Relaxed structures from a DFT study of AlH(CH3)2Cl adsorbed on Al-terminated θ-CuAl2(001)

They can include metastable forms and reference structures, such as a clean host or a free molecule. Learned potentials proposed many of the starting structures, and made any amorphous part.

A slab (Al65C2ClCu24H7), relaxed in rev-vdW-DF2 with the first 48 atoms held:
99
Lattice="12.0884 0 0 0 12.0884 0 0 0 25" pbc="T T F"
Al 3.979 0.957 6
Al 10.023 0.957 6
Al 0.957 2.065 6
Al 7.001 2.065 6
Al 5.088 3.979 6
Al 11.132 3.979 6
Al 2.065 5.088 6
Al 8.11 5.088 6
Al 3.979 7.001 6
Al 10.023 7.001 6
Al 0.957 8.11 6
Al 7.001 8.11 6
Al 5.088 10.023 6
Al 11.132 10.023 6
Al 2.065 11.132 6
Al 8.11 11.132 6
Cu 0 0 7.218
Cu 6.044 0 7.218
Cu 3.022 3.022 7.218
Cu 9.066 3.022 7.218
Cu 0 6.044 7.218
Cu 6.044 6.044 7.218
Cu 3.022 9.066 7.218
Cu 9.066 9.066 7.218
Al 2.065 0.957 8.435
Al 8.11 0.957 8.435
Al 5.088 2.065 8.435
Al 11.132 2.065 8.435
Al 0.957 3.979 8.435
Al 7.001 3.979 8.435
Al 3.979 5.088 8.435
Al 10.023 5.088 8.435
Al 2.065 7.001 8.435
Al 8.11 7.001 8.435
Al 5.088 8.11 8.435
Al 11.132 8.11 8.435
Al 0.957 10.023 8.435
Al 7.001 10.023 8.435
Al 3.979 11.132 8.435
Al 10.023 11.132 8.435
Cu 0 0 9.653
Cu 6.044 0 9.653
Cu 3.022 3.022 9.653
Cu 9.066 3.022 9.653
Cu 0 6.044 9.653
Cu 6.044 6.044 9.653
Cu 3.022 9.066 9.653
Cu 9.066 9.066 9.653
Al 10.031 0.942 10.81
Al 3.973 0.955 10.796
Al 0.939 2.079 10.813
Al 6.999 2.074 10.833
Al 5.09 3.982 10.841
Al 11.146 3.973 10.818
Al 2.078 5.116 10.798
Al 8.118 5.098 10.812
Al 3.963 7.006 10.808
Al 10.014 6.993 10.803
Al 6.998 8.12 10.817
Al 5.108 10.003 10.809
Al 2.069 11.139 10.808
Al 8.143 11.148 10.798
Al 0.966 8.122 10.853
Al 11.142 10.035 10.857
Cu 6.082 0.007 12.115
Cu 9.07 3.024 12.123
Cu 3.025 3.066 12.122
Cu 6.043 6.047 12.127
Cu 0.025 6.056 12.114
Cu 3.005 9.081 12.142
Cu 9.082 9.1 12.123
Cu 0.006 12.056 12.17
Al 8.258 0.841 13.046
Al 11.225 8.216 12.963
Al 3.994 11.201 13.048
Al 2.129 0.975 13.057
Al 5.107 2.087 13.108
Al 11.153 2.084 13.116
Al 6.963 3.939 13.101
Al 0.92 3.963 13.102
Al 10.005 5.127 13.098
Al 3.845 5.251 13.056
Al 8.151 6.986 13.098
Al 5.104 8.131 13.113
Al 6.976 9.987 13.094
Al 1.978 7.109 13.346
Al 1.161 10.206 13.353
Al 10.094 11.064 13.388
H 1.582 7.569 14.936
Al 0.179 8.677 15.331
H 1.429 11.353 15.459
H 2.61 10.005 15.618
C 1.542 10.266 15.604
Cl 10.418 10.599 15.594
H 1.174 10.144 16.645
H 10.54 7.435 16.768
C 11.588 7.738 16.92
H 0.089 6.835 17.139
H 11.614 8.393 17.806

A slab (Al65C2ClCu24H7), relaxed in rev-vdW-DF2 with the first 48 atoms held:
99
Lattice="12.0884 0 0 0 12.0884 0 0 0 25" pbc="T T F"
Al 3.979 0.957 6
Al 10.023 0.957 6
Al 0.957 2.065 6
Al 7.001 2.065 6
Al 5.088 3.979 6
Al 11.132 3.979 6
Al 2.065 5.088 6
Al 8.11 5.088 6
Al 3.979 7.001 6
Al 10.023 7.001 6
Al 0.957 8.11 6
Al 7.001 8.11 6
Al 5.088 10.023 6
Al 11.132 10.023 6
Al 2.065 11.132 6
Al 8.11 11.132 6
Cu 0 0 7.218
Cu 6.044 0 7.218
Cu 3.022 3.022 7.218
Cu 9.066 3.022 7.218
Cu 0 6.044 7.218
Cu 6.044 6.044 7.218
Cu 3.022 9.066 7.218
Cu 9.066 9.066 7.218
Al 2.065 0.957 8.435
Al 8.11 0.957 8.435
Al 5.088 2.065 8.435
Al 11.132 2.065 8.435
Al 0.957 3.979 8.435
Al 7.001 3.979 8.435
Al 3.979 5.088 8.435
Al 10.023 5.088 8.435
Al 2.065 7.001 8.435
Al 8.11 7.001 8.435
Al 5.088 8.11 8.435
Al 11.132 8.11 8.435
Al 0.957 10.023 8.435
Al 7.001 10.023 8.435
Al 3.979 11.132 8.435
Al 10.023 11.132 8.435
Cu 0 0 9.653
Cu 6.044 0 9.653
Cu 3.022 3.022 9.653
Cu 9.066 3.022 9.653
Cu 0 6.044 9.653
Cu 6.044 6.044 9.653
Cu 3.022 9.066 9.653
Cu 9.066 9.066 9.653
Al 3.964 0.958 10.823
Al 10.023 0.956 10.827
Al 0.941 2.093 10.782
Al 7.006 2.08 10.816
Al 5.113 3.971 10.808
Al 11.141 3.984 10.836
Al 2.066 5.083 10.844
Al 8.14 5.095 10.79
Al 3.966 6.983 10.797
Al 10.023 6.976 10.793
Al 0.941 8.116 10.809
Al 6.998 8.111 10.836
Al 5.1 10.012 10.818
Al 11.138 10.006 10.81
Al 8.123 11.146 10.811
Al 2.073 11.153 10.817
Cu 6.039 0.007 12.127
Cu 3.038 3.044 12.126
Cu 9.111 3.035 12.142
Cu 0.017 6.015 12.146
Cu 6.081 6.05 12.123
Cu 3.017 9.091 12.122
Cu 9.055 9.051 12.124
Cu 12.083 12.075 12.118
Al 11.277 2.142 13.036
Al 8.274 6.848 13.035
Al 8.141 0.934 13.103
Al 2.04 0.996 13.123
Al 5.152 2.126 13.088
Al 7.027 3.97 13.105
Al 3.992 5.141 13.085
Al 2.127 6.994 13.072
Al 5.096 8.126 13.107
Al 11.129 8.095 13.105
Al 0.89 9.963 13.081
Al 6.95 9.985 13.093
Al 3.904 11.218 13.082
Al 9.98 11.151 13.096
Al 1.053 4.014 13.267
Al 10.155 4.997 13.339
H 1.371 4.377 14.918
Cl 10.458 4.668 15.712
H 0.633 7.351 15.897
Al 0.589 4.806 16.382
C 0.982 6.698 16.715
H 2.064 6.87 16.836
H 0.605 2.345 17.136
C 0.887 3.303 17.6
H 0.49 7.048 17.638
H 1.947 3.231 17.891
H 0.3 3.407 18.526

A slab (Al65C2ClCu24H7), relaxed in rev-vdW-DF2 with the first 48 atoms held:
99
Lattice="12.0884 0 0 0 12.0884 0 0 0 25" pbc="T T F"
Al 3.979 0.957 6
Al 10.023 0.957 6
Al 0.957 2.065 6
Al 7.001 2.065 6
Al 5.088 3.979 6
Al 11.132 3.979 6
Al 2.065 5.088 6
Al 8.11 5.088 6
Al 3.979 7.001 6
Al 10.023 7.001 6
Al 0.957 8.11 6
Al 7.001 8.11 6
Al 5.088 10.023 6
Al 11.132 10.023 6
Al 2.065 11.132 6
Al 8.11 11.132 6
Cu 0 0 7.218
Cu 6.044 0 7.218
Cu 3.022 3.022 7.218
Cu 9.066 3.022 7.218
Cu 0 6.044 7.218
Cu 6.044 6.044 7.218
Cu 3.022 9.066 7.218
Cu 9.066 9.066 7.218
Al 2.065 0.957 8.435
Al 8.11 0.957 8.435
Al 5.088 2.065 8.435
Al 11.132 2.065 8.435
Al 0.957 3.979 8.435
Al 7.001 3.979 8.435
Al 3.979 5.088 8.435
Al 10.023 5.088 8.435
Al 2.065 7.001 8.435
Al 8.11 7.001 8.435
Al 5.088 8.11 8.435
Al 11.132 8.11 8.435
Al 0.957 10.023 8.435
Al 7.001 10.023 8.435
Al 3.979 11.132 8.435
Al 10.023 11.132 8.435
Cu 0 0 9.653
Cu 6.044 0 9.653
Cu 3.022 3.022 9.653
Cu 9.066 3.022 9.653
Cu 0 6.044 9.653
Cu 6.044 6.044 9.653
Cu 3.022 9.066 9.653
Cu 9.066 9.066 9.653
Al 3.945 0.928 10.758
Al 10.033 0.944 10.823
Al 0.952 2.076 10.802
Al 6.988 2.071 10.824
Al 5.092 3.966 10.816
Al 11.14 3.97 10.814
Al 2.078 5.119 10.777
Al 8.113 5.088 10.818
Al 3.957 7.005 10.817
Al 10.005 6.993 10.813
Al 6.979 8.14 10.778
Al 11.18 9.994 10.76
Al 8.138 11.14 10.799
Al 0.996 8.107 10.884
Al 5.058 10.028 10.877
Al 2.07 11.089 10.902
Cu 0.039 0.007 12.136
Cu 9.064 3.008 12.135
Cu 3.022 3.06 12.085
Cu 6.039 6.005 12.114
Cu 12.049 6.065 12.107
Cu 9.081 9.062 12.101
Cu 6.083 12.085 12.114
Cu 3.011 9.04 12.311
Al 2.162 0.971 13.018
Al 3.874 5.191 13.029
Al 11.232 8.268 13.015
Al 8.215 0.865 13.077
Al 5.043 2.034 13.108
Al 11.193 2.125 13.092
Al 6.922 3.878 13.086
Al 0.944 3.998 13.086
Al 9.952 5.135 13.09
Al 8.101 6.997 13.1
Al 5.225 8.096 13.06
Al 7.019 10 13.087
Al 10.085 11.093 13.111
Al 4.064 11.258 13.195
Al 1.914 6.919 13.33
Al 0.978 10.148 13.379
H 4.106 10.764 14.811
Al 3.115 9.271 14.905
H 1.28 11.504 15.439
Cl 1.429 7.213 15.522
C 1.445 10.423 15.578
H 0.511 9.932 15.885
H 4.47 7.377 16.09
C 4.284 8.446 16.276
H 5.251 8.965 16.353
H 2.086 10.391 16.486
H 3.774 8.509 17.253

A slab (Al65C2ClCu24H7), relaxed in rev-vdW-DF2 with the first 48 atoms held:
99
Lattice="12.0884 0 0 0 12.0884 0 0 0 25" pbc="T T F"
Al 3.979 0.957 6
Al 10.023 0.957 6
Al 0.957 2.065 6
Al 7.001 2.065 6
Al 5.088 3.979 6
Al 11.132 3.979 6
Al 2.065 5.088 6
Al 8.11 5.088 6
Al 3.979 7.001 6
Al 10.023 7.001 6
Al 0.957 8.11 6
Al 7.001 8.11 6
Al 5.088 10.023 6
Al 11.132 10.023 6
Al 2.065 11.132 6
Al 8.11 11.132 6
Cu 0 0 7.218
Cu 6.044 0 7.218
Cu 3.022 3.022 7.218
Cu 9.066 3.022 7.218
Cu 0 6.044 7.218
Cu 6.044 6.044 7.218
Cu 3.022 9.066 7.218
Cu 9.066 9.066 7.218
Al 2.065 0.957 8.435
Al 8.11 0.957 8.435
Al 5.088 2.065 8.435
Al 11.132 2.065 8.435
Al 0.957 3.979 8.435
Al 7.001 3.979 8.435
Al 3.979 5.088 8.435
Al 10.023 5.088 8.435
Al 2.065 7.001 8.435
Al 8.11 7.001 8.435
Al 5.088 8.11 8.435
Al 11.132 8.11 8.435
Al 0.957 10.023 8.435
Al 7.001 10.023 8.435
Al 3.979 11.132 8.435
Al 10.023 11.132 8.435
Cu 0 0 9.653
Cu 6.044 0 9.653
Cu 3.022 3.022 9.653
Cu 9.066 3.022 9.653
Cu 0 6.044 9.653
Cu 6.044 6.044 9.653
Cu 3.022 9.066 9.653
Cu 9.066 9.066 9.653
Al 3.976 0.955 10.836
Al 10.007 0.951 10.809
Al 0.945 2.083 10.797
Al 7.001 2.091 10.793
Al 5.118 3.972 10.79
Al 11.133 3.983 10.844
Al 2.091 5.095 10.808
Al 8.119 5.082 10.836
Al 3.985 6.987 10.816
Al 10.008 6.973 10.782
Al 0.942 8.109 10.822
Al 7.001 8.11 10.827
Al 5.101 10.009 10.811
Al 11.139 10.001 10.817
Al 2.078 11.143 10.818
Al 8.116 11.149 10.81
Cu 6.034 0.016 12.124
Cu 3.06 3.017 12.123
Cu 9.084 3.052 12.145
Cu 0.016 6.022 12.126
Cu 6.09 6.031 12.142
Cu 3.017 9.059 12.127
Cu 9.061 9.08 12.118
Cu 12.084 12.064 12.122
Al 5.253 2.219 13.035
Al 8.254 6.925 13.036
Al 2.074 0.94 13.107
Al 8.107 0.972 13.106
Al 11.193 2.073 13.072
Al 0.971 3.926 13.084
Al 4.005 5.096 13.106
Al 2.13 6.941 13.088
Al 5.119 8.132 13.103
Al 11.107 8.07 13.123
Al 0.882 9.936 13.082
Al 6.958 10.004 13.096
Al 3.929 11.17 13.093
Al 9.957 11.192 13.081
Al 7.135 4.07 13.341
Al 10.119 5.053 13.265
H 10.443 4.689 14.914
Cl 7.443 4.397 15.713
H 9.712 1.72 15.905
Al 9.664 4.266 16.38
C 10.062 2.377 16.72
H 11.145 2.208 16.839
H 9.675 6.731 17.122
H 9.573 2.029 17.645
C 9.966 5.776 17.588
H 11.029 5.855 17.867
H 9.39 5.675 18.521

A slab (Al65C2ClCu24H7), relaxed in rev-vdW-DF2 with the first 48 atoms held:
99
Lattice="12.0884 0 0 0 12.0884 0 0 0 25" pbc="T T F"
Al 3.979 0.957 6
Al 10.023 0.957 6
Al 0.957 2.065 6
Al 7.001 2.065 6
Al 5.088 3.979 6
Al 11.132 3.979 6
Al 2.065 5.088 6
Al 8.11 5.088 6
Al 3.979 7.001 6
Al 10.023 7.001 6
Al 0.957 8.11 6
Al 7.001 8.11 6
Al 5.088 10.023 6
Al 11.132 10.023 6
Al 2.065 11.132 6
Al 8.11 11.132 6
Cu 0 0 7.218
Cu 6.044 0 7.218
Cu 3.022 3.022 7.218
Cu 9.066 3.022 7.218
Cu 0 6.044 7.218
Cu 6.044 6.044 7.218
Cu 3.022 9.066 7.218
Cu 9.066 9.066 7.218
Al 2.065 0.957 8.435
Al 8.11 0.957 8.435
Al 5.088 2.065 8.435
Al 11.132 2.065 8.435
Al 0.957 3.979 8.435
Al 7.001 3.979 8.435
Al 3.979 5.088 8.435
Al 10.023 5.088 8.435
Al 2.065 7.001 8.435
Al 8.11 7.001 8.435
Al 5.088 8.11 8.435
Al 11.132 8.11 8.435
Al 0.957 10.023 8.435
Al 7.001 10.023 8.435
Al 3.979 11.132 8.435
Al 10.023 11.132 8.435
Cu 0 0 9.653
Cu 6.044 0 9.653
Cu 3.022 3.022 9.653
Cu 9.066 3.022 9.653
Cu 0 6.044 9.653
Cu 6.044 6.044 9.653
Cu 3.022 9.066 9.653
Cu 9.066 9.066 9.653
Al 10.014 0.937 10.803
Al 3.979 0.961 10.812
Al 0.943 2.076 10.821
Al 6.994 2.072 10.832
Al 5.086 3.98 10.841
Al 11.147 3.965 10.819
Al 2.073 5.106 10.802
Al 8.105 5.087 10.812
Al 3.96 6.993 10.802
Al 9.995 6.975 10.78
Al 6.99 8.123 10.821
Al 5.101 10.008 10.819
Al 8.13 11.14 10.803
Al 2.091 11.159 10.78
Al 0.96 8.107 10.854
Al 11.124 10.031 10.873
Cu 6.052 0.002 12.123
Cu 3.021 3.035 12.128
Cu 9.065 3.015 12.123
Cu 0.013 6.046 12.121
Cu 6.031 6.046 12.128
Cu 3.02 9.053 12.121
Cu 9.073 9.091 12.137
Cu 12.063 12.083 12.137
Al 8.233 0.833 13.039
Al 11.133 8.113 13.034
Al 0.955 10.023 13.035
Al 2.092 0.929 13.092
Al 5.117 2.097 13.11
Al 11.157 2.094 13.108
Al 6.969 3.949 13.11
Al 0.929 3.961 13.11
Al 9.992 5.114 13.09
Al 3.84 5.226 13.053
Al 8.136 6.973 13.091
Al 5.106 8.137 13.11
Al 6.973 9.998 13.108
Al 3.952 11.163 13.09
Al 1.975 7.091 13.344
Al 10.085 11.069 13.408
H 1.601 7.465 14.943
Al 0.36 8.709 15.446
Cl 10.442 10.713 15.585
H 10.124 7.595 16.005
H 2.657 9.728 16.131
H 1.44 11.033 16.056
H 11.456 6.42 16.187
C 11.168 7.473 16.328
C 1.605 9.981 16.329
H 11.197 7.694 17.409
H 1.433 9.899 17.417
